Relaxed structures: monolayer SnS2 on VSe2

The learned potential PET-MAD placed the sheet on the contact. DFT then relaxed the sheet and the contact's outer planes.

The sheet on a slab of the contact (S26Se64Sn13V32), relaxed in r2SCAN+rVV10:
135
Lattice="-3.6552 12.662 0 -9.138 -9.4965 0 0 0 29.8577" pbc="T T F"
Se -8.681 -7.65 7.052
Se -6.397 -5.276 7.052
Se -9.595 -4.484 7.052
Se -4.112 -2.902 7.052
Se -7.31 -2.11 7.052
Se -10.509 -1.319 7.052
Se -1.828 -0.528 7.052
Se -5.026 0.264 7.052
Se -8.224 1.055 7.052
Se -11.422 1.847 7.052
Se -2.741 2.638 7.052
Se -5.94 3.429 7.052
Se -9.138 4.221 7.052
Se -3.655 5.803 7.052
Se -6.853 6.595 7.052
Se -4.569 8.969 7.052
V -8.224 -5.803 8.628
V -5.94 -3.429 8.628
V -9.138 -2.638 8.628
V -3.655 -1.055 8.628
V -6.853 -0.264 8.628
V -10.052 0.528 8.628
V -1.371 1.319 8.628
V -4.569 2.11 8.628
V -7.767 2.902 8.628
V -10.966 3.693 8.628
V -2.284 4.484 8.628
V -5.483 5.276 8.628
V -8.681 6.067 8.628
V -3.198 7.65 8.628
V -6.397 8.441 8.628
V -4.112 10.816 8.628
Se -6.853 -7.122 10.185
Se -4.569 -4.748 10.185
Se -7.767 -3.957 10.185
Se -2.284 -2.374 10.185
Se -5.483 -1.583 10.185
Se -8.681 -0.791 10.185
Se 0 0 10.185
Se -3.198 0.791 10.185
Se -6.397 1.583 10.185
Se -9.595 2.374 10.185
Se -0.914 3.166 10.185
Se -4.112 3.957 10.185
Se -7.31 4.748 10.185
Se -1.828 6.331 10.185
Se -5.026 7.122 10.185
Se -2.741 9.497 10.185
Se -8.695 -7.654 13.303
Se -6.408 -5.314 13.325
Se -9.614 -4.521 13.312
Se -4.102 -2.916 13.328
Se -10.538 -1.308 13.343
Se -1.816 -0.512 13.3
Se -4.976 0.269 13.314
Se -11.449 1.887 13.311
Se -2.719 2.629 13.302
Se -5.903 3.445 13.329
Se -9.14 4.23 13.324
Se -3.656 5.806 13.331
Se -6.852 6.591 13.331
Se -4.59 8.994 13.328
Se -7.31 -2.135 13.355
Se -8.216 1.075 13.353
V -8.272 -5.87 14.901
V -5.904 -3.535 14.87
V -9.217 -2.712 14.864
V -3.572 -1.079 14.886
V -6.759 -0.256 14.851
V -10.125 0.609 14.867
V -1.359 1.313 14.911
V -4.475 2.128 14.893
V -7.709 2.992 14.87
V -10.996 3.756 14.898
V -2.313 4.428 14.894
V -5.459 5.311 14.893
V -8.671 6.045 14.894
V -3.296 7.677 14.88
V -6.402 8.415 14.892
V -4.148 10.887 14.902
Se -8.681 -0.785 16.345
Se -7.785 -3.967 16.424
Se -5.474 -1.612 16.413
Se -6.369 1.583 16.419
Se -9.572 2.396 16.427
Se -1.859 6.342 16.441
Se -2.753 9.522 16.447
Se -9.132 -9.484 16.499
Se -6.853 -7.119 16.488
Se -3.19 0.775 16.48
Se -0.927 3.164 16.496
Se -4.106 3.959 16.489
Se -7.288 4.755 16.49
Se -5.036 7.135 16.505
Se -8.228 7.891 16.489
Se -5.94 10.28 16.486
S -8.701 -7.275 19.831
S -10.521 -4.113 19.849
S -1.401 -0.944 19.835
S -3.23 2.233 19.837
S -8.709 5.391 19.844
S -5.056 5.387 19.844
S -6.873 8.559 19.846
S -6.863 -4.099 19.856
S -8.704 -0.946 19.872
S -5.054 -0.926 19.859
S -10.544 2.21 19.851
S -6.895 2.229 19.861
S -3.222 8.537 19.853
Sn -8.702 -5.166 21.314
Sn -5.048 -5.16 21.316
Sn -10.532 -2.003 21.33
Sn -6.875 -1.994 21.336
Sn -3.221 -1.993 21.314
Sn -8.712 1.168 21.335
Sn -5.053 1.174 21.323
Sn -1.396 1.169 21.298
Sn -10.538 4.333 21.308
Sn -6.884 4.336 21.318
Sn -3.223 4.331 21.31
Sn -5.051 7.496 21.315
Sn -3.227 10.662 21.314
S -6.881 -6.219 22.78
S -8.704 -3.061 22.793
S -5.041 -3.049 22.789
S -10.542 0.111 22.793
S -6.877 0.119 22.798
S -3.215 0.119 22.778
S -12.368 3.282 22.773
S -8.718 3.286 22.787
S -5.052 3.281 22.784
S -1.395 3.271 22.774
S -6.88 6.446 22.784
S -3.225 6.433 22.785
S -5.049 9.611 22.781

The sheet on a slab of the contact (S32Se76Sn16V38), relaxed in r2SCAN+rVV10:
162
Lattice="14.6208 0 0 -7.3104 12.662 0 0 0 29.659" pbc="T T F"
Se 1.924 0.222 7.012
Se 7.695 0.889 7.012
Se 13.466 1.555 7.012
Se 4.617 2.221 7.012
Se 10.389 2.888 7.012
Se 1.539 3.554 7.012
Se 7.31 4.221 7.012
Se -1.539 4.887 7.012
Se 4.232 5.553 7.012
Se 10.004 6.22 7.012
Se 1.154 6.886 7.012
Se 6.926 7.553 7.012
Se -1.924 8.219 7.012
Se 3.848 8.886 7.012
Se -5.002 9.552 7.012
Se 0.77 10.219 7.012
Se 6.541 10.885 7.012
Se -2.309 11.551 7.012
Se 3.463 12.218 7.012
V 3.848 0.444 8.564
V 9.619 1.111 8.564
V 0.77 1.777 8.564
V 6.541 2.443 8.564
V 12.312 3.11 8.564
V 3.463 3.776 8.564
V 9.234 4.443 8.564
V 0.385 5.109 8.564
V 6.156 5.776 8.564
V -2.693 6.442 8.564
V 3.078 7.109 8.564
V 8.849 7.775 8.564
V 0 8.441 8.564
V 5.771 9.108 8.564
V -3.078 9.774 8.564
V 2.693 10.441 8.564
V -6.156 11.107 8.564
V -0.385 11.773 8.564
V 5.387 12.44 8.564
Se 0 0 10.102
Se 5.771 0.666 10.102
Se 11.543 1.333 10.102
Se 2.693 1.999 10.102
Se 8.465 2.666 10.102
Se -0.385 3.332 10.102
Se 5.387 3.998 10.102
Se 11.158 4.665 10.102
Se 2.309 5.331 10.102
Se 8.08 5.998 10.102
Se -0.769 6.664 10.102
Se 5.002 7.331 10.102
Se -3.848 7.997 10.102
Se 1.924 8.664 10.102
Se 7.695 9.33 10.102
Se -1.154 9.996 10.102
Se 4.617 10.663 10.102
Se -4.232 11.329 10.102
Se 1.539 11.996 10.102
Se 1.923 0.224 13.206
Se 7.696 0.888 13.204
Se 13.466 1.557 13.204
Se 4.617 2.223 13.204
Se 10.391 2.892 13.204
Se 1.535 3.555 13.204
Se 7.311 4.219 13.204
Se -1.537 4.889 13.204
Se 4.233 5.557 13.203
Se 10 6.222 13.204
Se 1.157 6.886 13.205
Se 6.924 7.554 13.204
Se -1.923 8.219 13.202
Se 3.848 8.89 13.205
Se -5.002 9.554 13.203
Se 0.766 10.219 13.204
Se 6.544 10.883 13.204
Se -2.307 11.557 13.204
Se 3.461 12.219 13.202
V 3.847 0.452 14.744
V 9.621 1.115 14.741
V 0.763 1.776 14.745
V 6.547 2.437 14.743
V 12.316 3.119 14.745
V 3.458 3.779 14.738
V 9.234 4.444 14.741
V 0.386 5.109 14.747
V 6.158 5.775 14.742
V -2.695 6.442 14.741
V 3.084 7.117 14.742
V 8.841 7.776 14.744
V 0.003 8.435 14.742
V 5.773 9.11 14.747
V -3.074 9.781 14.738
V 2.684 10.443 14.741
V -6.15 11.105 14.744
V -0.386 11.775 14.747
V 5.39 12.435 14.738
Se 5.768 0.667 16.302
Se 11.551 1.335 16.278
Se 2.685 2.005 16.293
Se 8.469 2.668 16.299
Se -0.382 3.332 16.303
Se 5.385 3.992 16.277
Se 11.154 4.668 16.3
Se 2.315 5.342 16.289
Se 8.08 5.996 16.3
Se -0.774 6.661 16.295
Se 5.008 7.33 16.297
Se -3.851 8.005 16.275
Se 1.923 8.665 16.302
Se 7.696 9.335 16.302
Se -1.149 9.989 16.289
Se 4.606 10.664 16.287
Se -4.225 11.335 16.296
Se 1.538 12.004 16.294
Se 7.311 12.654 16.295
S 0.028 1.312 19.718
S 3.695 1.304 19.719
S 7.343 1.305 19.72
S 10.989 1.302 19.733
S -1.795 4.472 19.718
S 1.856 4.461 19.724
S 5.514 4.478 19.735
S 9.169 4.47 19.717
S -3.619 7.631 19.734
S 0.031 7.641 19.719
S 3.683 7.634 19.718
S 7.34 7.635 19.718
S -5.456 10.796 19.717
S -1.803 10.807 19.723
S 1.862 10.798 19.719
S 5.523 10.805 19.725
Sn 1.859 0.25 21.182
Sn 9.168 0.249 21.195
Sn 12.826 0.25 21.196
Sn 5.514 0.251 21.191
Sn 0.03 3.414 21.19
Sn 3.685 3.414 21.197
Sn 7.345 3.415 21.194
Sn 10.995 3.418 21.19
Sn -1.795 6.58 21.196
Sn 1.859 6.583 21.187
Sn 5.514 6.583 21.194
Sn 9.167 6.578 21.192
Sn -3.624 9.749 21.196
Sn 0.033 9.745 21.188
Sn 3.685 9.745 21.188
Sn 7.343 9.746 21.19
S 1.859 2.354 22.657
S 5.516 2.36 22.659
S 9.168 2.363 22.661
S 12.823 2.362 22.657
S 0.034 5.527 22.656
S 3.682 5.528 22.658
S 7.344 5.527 22.661
S 10.996 5.522 22.66
S -1.793 8.694 22.658
S 1.859 8.691 22.657
S 5.512 8.693 22.655
S 9.168 8.69 22.657
S -3.629 11.859 22.657
S 0.031 11.855 22.656
S 3.687 11.853 22.658
S 7.347 11.861 22.657
